Relaxed point defects in W2N3 (Cm)

Each is one defect in a periodic cell, named by the atoms that it adds and removes. Nearby atoms may have rearranged, and its site needn't be the most stable one. Unless it was free, the lattice is the bulk crystal's, which may come from another functional.

As in place of one N atom (AsN47W32), relaxed in r2SCAN:
80
Lattice="-9.9825 0 -0.0009 1.6808 8.5913 -5.0704 1.6808 -8.5913 -5.0704" pbc="T T T"
N -5.744 -1.389 -8.835
N -0.811 -1.356 -8.79
N -3.202 -0.004 -8.799
N 1.803 -0.044 -8.828
N -5.742 1.327 -8.847
N -0.794 1.35 -8.784
W -4.076 -4.297 -7.411
W 0.885 -4.288 -7.387
W -6.483 -0.195 -7.424
W -1.608 0 -7.414
W -4.098 4.274 -7.409
W 0.809 4.424 -7.389
As -7.568 1.741 -6.786
N -4.892 -5.722 -6.274
N -2.407 -1.435 -6.258
N -0.011 -0.011 -6.259
N -2.414 1.428 -6.258
N -4.904 2.855 -6.26
N -4.912 5.711 -6.281
N 0.032 5.772 -6.258
N 0.081 -5.725 -6.245
N -7.484 -4.297 -6.244
N -2.477 -4.296 -6.237
N -4.892 -2.873 -6.247
N 0.074 -2.868 -6.235
N -7.392 -1.491 -6.247
N -4.952 -0.035 -6.234
N 0.031 2.93 -6.225
N -2.506 4.293 -6.234
N -7.531 4.355 -6.216
W -5.791 -4.304 -5.061
W -3.293 -0.007 -5.053
W 1.68 -0.024 -5.102
W -5.811 4.298 -5.061
W -5.753 -7.153 -4.974
W -0.801 -4.309 -5.034
W -5.749 1.443 -4.959
W -0.847 4.313 -5.032
W -5.751 7.141 -4.982
W -0.766 -7.16 -4.943
W -8.243 -5.762 -4.947
W -3.262 -5.747 -4.938
W -8.259 -2.864 -4.92
W -3.266 -2.854 -4.929
W -5.755 -1.463 -4.917
W -0.776 -1.448 -4.93
W -0.782 1.45 -4.934
W -3.278 2.849 -4.925
W -8.321 2.935 -4.856
W -3.283 5.746 -4.94
W -8.268 5.763 -4.94
W -0.784 7.149 -4.946
N -7.479 1.366 -3.761
N -4.969 -5.667 -3.721
N 0.044 -5.701 -3.679
N -7.372 -4.316 -3.697
N -2.392 -4.304 -3.683
N -4.964 -2.953 -3.708
N 0.013 -2.938 -3.686
N -7.458 -1.36 -3.719
N -2.477 -1.362 -3.711
N -4.883 -0.012 -3.698
N 0.103 0.005 -3.713
N -2.479 1.36 -3.71
N -4.984 2.946 -3.708
N -0.043 2.942 -3.674
N -7.371 4.347 -3.671
N -2.418 4.308 -3.682
N -4.978 5.661 -3.73
N -0.001 5.672 -3.699
W -8.266 0.007 -2.379
W -3.297 0.008 -2.34
N -9.076 -1.431 -1.227
N -4.102 -1.431 -1.201
N -6.655 0.001 -1.213
N -1.68 -0.001 -1.204
N -9.076 1.434 -1.23
N -4.09 1.435 -1.196
W -9.965 -0.004 -0.032
W -4.984 0 -0.002
